Relaxed structures from a DFT study of randomly placed Ti vacancies in Al3Ti (I4/mmm); D022 structure, 3.1 per 100 lattice sites, or 12% of the Ti sites

They can include metastable forms, forms that only their symmetry keeps from distorting, and reference structures, such as a clean host or a free molecule. Many lattices were held, and may come from another functional. Learned potentials proposed many of the starting structures, and made any amorphous part.

A periodic cell (144 Al and 42 Ti atoms), relaxed in PBEsol with the lattice free:
186
Lattice="-7.6459 7.6493 -8.5051 3.8264 11.4689 8.4977 11.4614 3.8275 -8.496" pbc="T T T"
Al 1.909 11.473 -14.864
Al 3.811 13.379 -14.872
Ti 5.754 9.541 -12.761
Al 3.825 11.47 -12.754
Ti 1.911 13.377 -12.751
Ti 5.731 13.379 -12.756
Ti 1.882 9.595 -12.734
Al 1.961 11.47 -10.671
Al 1.908 7.643 -10.623
Al 5.729 7.661 -10.628
Al 0.021 9.538 -10.649
Al 3.82 9.552 -10.616
Al 7.629 9.565 -10.629
Al 5.722 11.478 -10.63
Al 0.023 13.396 -10.632
Al 3.811 13.396 -10.631
Al 7.649 13.385 -10.638
Al 5.726 15.253 -10.609
Al -1.895 11.483 -10.525
Al 1.899 5.743 -8.492
Al 9.557 5.743 -8.509
Al 5.716 5.753 -8.474
Ti 7.637 7.645 -8.495
Ti -3.794 7.668 -8.525
Ti -0.009 7.658 -8.522
Ti 3.802 7.671 -8.476
Al 5.727 9.567 -8.492
Al 9.547 9.57 -8.495
Al -1.814 9.655 -8.515
Al 1.805 9.67 -8.502
Ti 3.821 11.473 -8.499
Ti 7.638 11.481 -8.5
Al 1.803 13.277 -8.514
Al 5.725 13.379 -8.504
Ti 3.811 15.277 -8.519
Ti 7.632 15.297 -8.522
Al 5.721 17.204 -8.532
Ti 3.817 19.113 -8.502
Ti 7.636 19.109 -8.529
Al 5.736 3.834 -6.439
Al -3.83 5.734 -6.379
Al 0.001 5.74 -6.363
Al 3.777 5.741 -6.37
Al 7.68 5.73 -6.374
Al -1.919 7.639 -6.388
Al -5.736 7.656 -6.393
Al 1.915 7.668 -6.371
Al 5.726 7.69 -6.387
Al -3.811 9.548 -6.385
Al 3.812 9.552 -6.368
Al 7.657 9.563 -6.359
Al 11.424 9.557 -6.41
Al -1.956 11.467 -6.352
Al 1.956 11.476 -6.351
Al 5.731 11.474 -6.369
Al 9.556 11.486 -6.359
Al -3.794 13.372 -6.418
Al -0.007 13.417 -6.373
Al 3.825 13.395 -6.387
Al 7.635 13.386 -6.373
Al -1.878 15.308 -6.356
Al 1.911 15.299 -6.394
Al 5.739 15.296 -6.38
Al 9.553 15.294 -6.369
Al 3.828 17.206 -6.377
Al 7.648 17.208 -6.382
Al 1.912 19.071 -6.409
Al 5.726 19.108 -6.369
Al 9.551 19.126 -6.376
Al 3.864 21.042 -6.385
Al 7.638 21.035 -6.387
Al 9.548 7.651 -6.347
Al -0.005 9.514 -6.347
Al -3.82 7.644 -4.257
Al -0.006 7.632 -4.253
Ti -1.926 9.569 -4.268
Al 0.001 11.469 -4.285
Al 3.832 11.48 -4.253
Al -3.925 11.566 -4.266
Ti -1.905 13.389 -4.296
Ti 1.911 13.386 -4.262
Al -0.006 15.311 -4.263
Al 3.82 15.299 -4.258
Ti 1.913 17.207 -4.256
Ti 5.718 17.216 -4.259
Al 7.634 19.127 -4.252
Al 3.725 19.211 -4.258
Al -0.102 3.715 -4.244
Al 3.988 3.809 -4.243
Al 7.429 3.848 -4.196
Ti -1.921 5.727 -4.249
Ti 1.899 5.698 -4.235
Al 3.929 7.53 -4.213
Al 7.564 7.562 -4.235
Al 11.559 7.75 -4.25
Ti 1.93 9.536 -4.246
Ti 5.735 9.565 -4.236
Ti 9.543 9.554 -4.25
Al 11.552 11.382 -4.248
Al 7.654 11.474 -4.242
Ti 5.747 13.397 -4.248
Ti 9.582 13.393 -4.241
Al 7.653 15.302 -4.25
Al 11.574 15.401 -4.247
Ti 9.551 17.211 -4.245
Al 1.868 7.651 -2.168
Al 3.813 9.613 -2.163
Al -1.911 11.462 -2.151
Al 0.041 1.912 -2.091
Al 3.778 1.921 -2.106
Al 1.899 3.837 -2.135
Al -1.912 3.863 -2.091
Al 0.01 5.723 -2.121
Al 3.806 5.705 -2.132
Al -1.904 7.638 -2.129
Al 9.554 7.644 -2.14
Al 5.734 7.676 -2.104
Al 0.005 9.565 -2.126
Al 7.65 9.555 -2.121
Al 11.42 9.558 -2.102
Al 1.9 11.484 -2.127
Al 5.748 11.477 -2.108
Al 9.556 11.478 -2.129
Al 13.372 11.52 -2.1
Al -3.779 13.383 -2.119
Al -0.002 13.392 -2.137
Al 3.823 13.381 -2.13
Al 7.647 13.388 -2.119
Al 11.444 13.382 -2.138
Al -1.907 15.297 -2.148
Al 1.909 15.299 -2.132
Al 5.735 15.29 -2.12
Al 9.554 15.294 -2.125
Al 13.378 15.254 -2.087
Al -0.001 17.202 -2.145
Al 3.831 17.211 -2.141
Al 7.652 17.21 -2.117
Al 11.418 17.209 -2.086
Al 1.905 19.074 -2.098
Al 1.917 1.91 -0.009
Ti 0.011 3.842 0.009
Ti 3.819 3.817 -0.009
Al 2.014 5.834 0.016
Al 5.726 5.752 -0.02
Ti 0.006 7.644 0.008
Ti 7.64 7.648 -0.016
Al 2.021 9.459 -0.005
Al 5.622 9.467 0.007
Al 9.543 9.546 -0.005
Al -1.901 9.562 -0.003
Ti 0.024 11.463 -0.006
Ti 3.815 11.486 0.008
Ti 7.634 11.462 0.019
Al -1.905 13.376 -0.012
Al 1.911 13.379 0.014
Al 5.739 13.383 0.008
Al 9.558 13.375 0.023
Al 13.377 13.383 0.001
Ti 0.013 15.287 0.01
Ti 3.812 15.286 0.006
Ti 7.651 15.298 0.028
Ti 11.461 15.304 0.02
Al -1.902 17.207 -0.018
Al 1.916 17.211 -0.006
Al 1.906 3.777 2.079
Al 1.888 7.677 2.116
Al -0.013 9.56 2.129
Al 7.639 9.571 2.124
Al 1.9 11.419 2.075
Al 5.75 11.463 2.134
Al -0.041 13.381 2.088
Al 3.865 13.378 2.097
Al 7.605 13.389 2.12
Al 1.917 15.338 2.096
Al 3.835 9.617 2.177
Al 5.727 15.304 2.15
Al 3.724 7.551 4.219
Ti 1.918 9.556 4.235
Ti 5.712 9.58 4.243
Al 3.728 11.58 4.244
Al 7.746 11.576 4.25
Ti 5.746 13.396 4.249
Al 0.107 15.182 4.244
Al 5.732 11.457 6.35
Al 3.84 9.558 6.354
Ti 3.828 11.473 8.48

A periodic cell (144 Al and 42 Ti atoms), relaxed in PBEsol with the lattice free:
186
Lattice="13.3789 -1.9121 -4.2488 -1.9115 5.7342 -12.7464 5.7336 13.3811 4.2496" pbc="T T T"
Ti 11.462 3.819 -16.987
Al 9.559 3.868 -14.89
Al 7.634 5.734 -14.86
Al 11.479 5.746 -14.867
Al 9.553 7.644 -14.868
Al 13.376 7.656 -14.884
Ti 13.381 9.568 -12.757
Al 7.742 3.719 -12.732
Al 11.36 3.716 -12.747
Ti 5.748 5.714 -12.715
Ti 9.553 5.744 -12.74
Al 3.713 7.551 -12.739
Al 7.634 7.633 -12.718
Al 11.489 7.631 -12.745
Ti 5.721 9.534 -12.732
Ti 9.549 9.539 -12.723
Al 7.641 11.46 -12.743
Al 11.462 11.471 -12.743
Ti 13.391 13.382 -12.724
Al 15.298 15.292 -12.719
Al 5.767 3.812 -10.659
Al 13.339 3.835 -10.675
Al 5.68 7.646 -10.654
Al 11.519 1.901 -10.575
Al 9.563 3.87 -10.579
Al -0.039 5.749 -10.567
Al 3.834 5.746 -10.594
Al 7.635 5.703 -10.646
Al 11.474 5.735 -10.612
Al 9.601 7.643 -10.645
Al 1.903 7.683 -10.585
Al 13.377 7.66 -10.618
Al 3.823 9.568 -10.629
Al 7.648 9.592 -10.641
Al 11.47 9.562 -10.613
Al 1.91 11.472 -10.626
Al 5.729 11.467 -10.611
Al 9.556 11.464 -10.613
Al 13.377 11.469 -10.608
Al 15.293 13.337 -10.641
Al 3.823 13.379 -10.621
Al 7.652 13.381 -10.625
Al 11.46 13.376 -10.606
Al 5.727 15.295 -10.61
Al 9.568 15.291 -10.612
Al 13.34 15.297 -10.638
Al 11.468 17.206 -10.597
Al 9.551 1.907 -8.516
Al 5.607 2.018 -8.501
Ti 0.011 3.828 -8.494
Ti 7.652 3.803 -8.507
Ti 11.443 3.829 -8.508
Al 2.007 5.628 -8.496
Al 13.477 5.627 -8.496
Al 5.767 5.754 -8.495
Al 9.462 5.832 -8.497
Ti 0.021 7.598 -8.499
Ti 3.798 7.647 -8.502
Ti 11.494 7.637 -8.486
Al 5.822 9.445 -8.494
Al 9.46 9.446 -8.472
Al 1.908 9.566 -8.504
Al 13.386 9.559 -8.494
Ti 3.841 11.46 -8.504
Ti 7.65 11.455 -8.489
Ti 11.459 11.454 -8.489
Ti 15.3 11.472 -8.499
Al 1.925 13.378 -8.491
Al 5.745 13.382 -8.491
Al 9.555 13.377 -8.493
Al 13.468 13.484 -8.492
Al 17.12 13.485 -8.497
Ti 3.836 15.31 -8.483
Ti 7.654 15.299 -8.492
Ti 11.437 15.314 -8.491
Al 5.835 17.306 -8.488
Al 9.458 17.309 -8.466
Al 9.561 0.001 -6.371
Al 13.367 0.011 -6.383
Al 7.649 1.902 -6.378
Al 11.464 1.904 -6.386
Al 1.889 3.806 -6.377
Al 5.764 3.801 -6.353
Al 9.561 3.824 -6.381
Al 13.337 3.826 -6.351
Al 3.837 5.742 -6.413
Al 7.64 5.705 -6.354
Al 11.467 5.74 -6.386
Al 15.29 5.774 -6.356
Al 9.577 7.624 -6.371
Al 13.365 7.636 -6.373
Al 1.907 7.688 -6.416
Al 3.828 9.568 -6.379
Al 7.624 9.575 -6.374
Al 11.51 9.563 -6.408
Al 15.287 9.559 -6.371
Al 1.913 11.473 -6.378
Al 5.733 11.463 -6.372
Al 9.556 11.509 -6.41
Al 13.371 11.478 -6.371
Al 3.837 13.382 -6.362
Al 7.632 13.374 -6.351
Al 11.482 13.365 -6.366
Al 9.562 15.236 -6.408
Al 5.742 15.282 -6.357
Al 3.878 17.198 -6.412
Al 7.62 17.181 -6.359
Al 3.829 1.859 -6.329
Al 5.691 7.637 -6.338
Al 15.288 13.341 -6.347
Al 13.33 15.282 -6.33
Ti 13.407 1.904 -4.263
Al 7.645 3.822 -4.258
Al 0.096 3.928 -4.253
Al 3.727 3.946 -4.277
Ti 9.556 5.734 -4.252
Ti 13.369 5.744 -4.253
Ti 5.763 5.755 -4.292
Al 3.726 7.553 -4.261
Al 11.371 7.746 -4.254
Al 7.742 7.75 -4.284
Ti 5.718 9.546 -4.258
Ti 1.912 9.563 -4.25
Al 7.734 11.378 -4.252
Al 11.353 11.363 -4.252
Al 15.281 11.476 -4.253
Ti 13.341 13.384 -4.259
Ti 17.202 13.401 -4.262
Al 7.644 0.002 -4.245
Al 11.479 0.01 -4.249
Ti 1.921 1.915 -4.248
Ti 5.706 1.931 -4.242
Ti 9.56 1.909 -4.242
Al 11.465 3.824 -4.249
Al 15.284 7.653 -4.247
Ti 13.376 9.562 -4.241
Ti 17.196 9.562 -4.238
Al 3.832 11.472 -4.248
Ti 5.744 13.39 -4.246
Ti 9.551 13.374 -4.237
Al 7.735 15.366 -4.242
Al 3.831 1.97 -2.172
Al 5.732 7.646 -2.155
Al 5.763 0 -2.148
Al 7.641 1.921 -2.109
Al 1.901 3.785 -2.097
Al 5.748 3.814 -2.131
Al 9.554 3.821 -2.117
Al 13.381 3.819 -2.123
Al 3.859 5.735 -2.111
Al 7.639 5.734 -2.134
Al 11.471 5.731 -2.133
Al 15.295 5.737 -2.123
Al 9.551 7.6 -2.106
Al 13.382 7.642 -2.126
Al 17.196 7.646 -2.12
Al 3.829 9.557 -2.134
Al 7.605 9.556 -2.105
Al 11.508 9.561 -2.097
Al 15.289 9.561 -2.113
Al 5.733 11.477 -2.137
Al 9.555 11.521 -2.095
Al 13.382 11.48 -2.127
Al 17.201 11.468 -2.127
Al 3.826 13.384 -2.135
Al 7.627 13.382 -2.14
Al 11.485 13.378 -2.135
Al 5.74 15.282 -2.134
Al 2.025 1.796 -0.007
Ti 3.812 3.838 -0.029
Al 1.907 5.738 -0.026
Al 5.741 5.732 -0.009
Ti 3.809 7.643 -0.011
Ti 11.46 7.65 -0.02
Ti 7.649 7.65 -0.021
Al 5.724 9.557 -0.003
Al 9.556 9.553 -0.023
Al 13.38 9.56 0.005
Ti 7.65 11.462 0.002
Ti 11.457 11.471 0.011
Ti 15.306 11.469 0.015
Al 5.731 13.39 -0.002
Al 9.55 13.386 0.021
Al 9.557 11.426 2.105
Al 5.731 11.459 2.133
Al 7.61 13.383 2.096

A periodic cell (144 Al and 42 Ti atoms), relaxed in PBEsol with the lattice free:
186
Lattice="-1.9172 -13.3769 -4.2542 13.3809 -1.9084 -4.2446 5.7375 -5.7244 12.7421" pbc="T T T"
Al 9.559 -15.288 -6.384
Al 7.647 -13.377 -6.378
Al 11.455 -13.372 -6.373
Al 9.556 -11.464 -6.379
Al 11.446 -9.581 -6.373
Ti 1.906 -13.388 -4.267
Ti 9.583 -13.362 -4.251
Al 7.652 -11.462 -4.253
Al 3.81 -11.449 -4.251
Al 11.579 -11.372 -4.251
Ti 5.729 -9.544 -4.252
Ti 9.561 -9.541 -4.274
Al 11.57 -7.741 -4.28
Al 7.639 -7.633 -4.253
Ti 9.572 -5.745 -4.273
Al 11.467 -3.822 -4.265
Al 7.663 -15.286 -4.25
Al 11.472 -15.286 -4.248
Ti 5.732 -13.38 -4.236
Al 5.782 -15.284 -2.154
Al 3.82 -13.333 -2.161
Al 0 -9.591 -2.167
Al 1.944 -7.644 -2.159
Al 11.458 -17.191 -2.133
Al 9.554 -15.284 -2.129
Al 13.38 -15.273 -2.128
Al -0.006 -13.374 -2.133
Al 7.641 -13.359 -2.121
Al 11.454 -13.379 -2.136
Al 1.902 -11.47 -2.113
Al 5.741 -11.459 -2.119
Al 9.557 -11.467 -2.141
Al 13.374 -11.5 -2.083
Al 3.817 -9.559 -2.116
Al 11.427 -9.557 -2.099
Al 7.645 -9.545 -2.126
Al 5.728 -7.642 -2.125
Al 9.564 -7.629 -2.144
Al 13.358 -7.619 -2.141
Al 3.834 -5.726 -2.118
Al 7.644 -5.731 -2.125
Al 11.469 -5.726 -2.134
Al 5.739 -3.834 -2.123
Al 9.564 -3.816 -2.126
Al 13.373 -3.82 -2.121
Al 7.648 -1.916 -2.118
Al 9.55 -17.204 -0.002
Al 13.379 -17.193 -0.009
Ti 7.648 -15.275 -0.002
Ti 11.454 -15.282 0.003
Al 2.015 -13.475 -0.008
Al 5.619 -13.475 -0.007
Al 9.552 -13.36 -0.004
Al 13.375 -13.37 0
Ti 0.015 -11.491 -0.007
Ti 7.616 -11.476 -0.001
Ti 15.286 -11.456 0.011
Ti 3.801 -11.449 -0.002
Ti 11.479 -11.434 -0.022
Al 5.719 -9.554 -0.001
Al 9.55 -9.553 -0.01
Al 1.804 -9.469 0
Al 13.484 -9.448 -0.028
Ti 3.814 -7.643 0.013
Ti 7.647 -7.649 0.001
Ti 11.47 -7.647 -0.023
Al 1.803 -5.831 0.023
Al 13.496 -5.833 -0.005
Al 5.736 -5.74 0.016
Al 9.569 -5.734 -0.003
Ti -0.011 -3.815 -0.032
Ti 3.813 -3.838 0.038
Ti 7.657 -3.82 0.015
Ti 11.492 -3.834 -0.001
Al 1.906 -1.917 -0.008
Al 5.742 -1.919 0.03
Al 13.368 -19.104 2.1
Al 7.659 -17.201 2.123
Al 11.469 -17.192 2.117
Al 15.277 -17.184 2.127
Al 1.88 -15.277 2.137
Al 9.554 -15.277 2.122
Al 13.374 -15.297 2.129
Al 7.641 -13.358 2.117
Al 11.468 -13.37 2.118
Al 15.241 -13.358 2.116
Al 1.911 -11.462 2.105
Al 5.737 -11.461 2.121
Al 9.552 -11.454 2.124
Al 13.37 -11.453 2.12
Al 3.82 -9.551 2.132
Al 11.47 -9.552 2.113
Al 15.272 -9.591 2.146
Al 7.645 -9.546 2.132
Al 1.931 -7.668 2.123
Al 5.722 -7.649 2.14
Al 9.56 -7.647 2.128
Al 3.848 -5.732 2.107
Al 7.655 -5.735 2.134
Al 11.476 -5.726 2.114
Al 1.914 -3.794 2.091
Al 5.747 -3.85 2.118
Al 9.558 -3.832 2.135
Al 3.791 -1.903 2.112
Al 5.776 -15.285 2.151
Al 3.819 -13.328 2.151
Al 13.342 -7.631 2.157
Al 15.281 -5.691 2.15
Al 11.467 -19.104 4.246
Al 15.296 -19.088 4.239
Ti 5.73 -17.2 4.235
Ti 9.544 -17.213 4.248
Ti 13.385 -17.174 4.245
Al 3.817 -15.303 4.22
Al 7.651 -15.287 4.24
Al 11.47 -15.281 4.244
Al 15.381 -15.178 4.25
Ti 5.719 -13.38 4.247
Ti 9.565 -13.367 4.242
Ti 13.383 -13.364 4.244
Al 11.481 -11.45 4.241
Al 15.477 -11.495 4.243
Ti 13.414 -9.562 4.222
Al 15.395 -7.729 4.221
Al 11.476 -7.642 4.249
Ti 13.402 -5.749 4.236
Al 3.835 -3.808 4.242
Ti 1.912 -1.906 4.242
Ti 17.203 -17.179 4.251
Ti 1.923 -13.368 4.26
Al 7.638 -11.459 4.256
Al 3.821 -11.446 4.258
Ti 5.719 -9.525 4.291
Ti 9.552 -9.546 4.261
Al 7.647 -7.64 4.269
Al 3.71 -7.527 4.277
Ti 5.744 -5.737 4.261
Ti 9.532 -5.72 4.269
Al 7.538 -3.703 4.253
Al 3.821 -17.184 6.344
Al 3.821 -13.425 6.338
Al 3.826 -9.547 6.297
Al 5.734 -7.64 6.302
Al 9.604 -7.641 6.347
Al 9.557 -19.096 6.364
Al 7.654 -17.19 6.358
Al 11.466 -17.19 6.369
Al 5.742 -15.278 6.377
Al 9.559 -15.268 6.371
Al 13.382 -15.29 6.354
Al 7.642 -13.38 6.377
Al 11.467 -13.366 6.37
Al 15.242 -13.352 6.378
Al 5.761 -11.466 6.372
Al 9.566 -11.455 6.381
Al 13.375 -11.452 6.354
Al 17.196 -11.46 6.439
Al 7.647 -9.581 6.378
Al 11.463 -9.549 6.383
Al 15.245 -9.544 6.372
Al 13.384 -7.625 6.356
Al 17.215 -7.59 6.369
Al 3.844 -5.71 6.377
Al 7.653 -5.676 6.355
Al 11.472 -5.726 6.379
Al 5.735 -3.859 6.413
Al 5.729 -17.187 8.488
Ti 7.617 -15.242 8.503
Al 9.552 -13.352 8.493
Al 5.624 -13.259 8.511
Ti 7.626 -11.445 8.509
Ti 11.45 -11.431 8.496
Al 13.379 -9.547 8.492
Al 5.632 -9.43 8.493
Al 9.444 -9.44 8.502
Ti 11.466 -7.638 8.51
Ti 15.306 -7.638 8.468
Al 5.76 -5.908 8.48
Al 9.456 -5.83 8.5
Ti 3.839 -3.833 8.461
Al 5.74 -11.416 10.569
Al 7.652 -9.587 10.647
Al 7.639 -5.68 10.624
Al 5.749 -7.642 10.674
Al 9.608 -7.635 10.661
Ti 5.728 -5.731 12.711
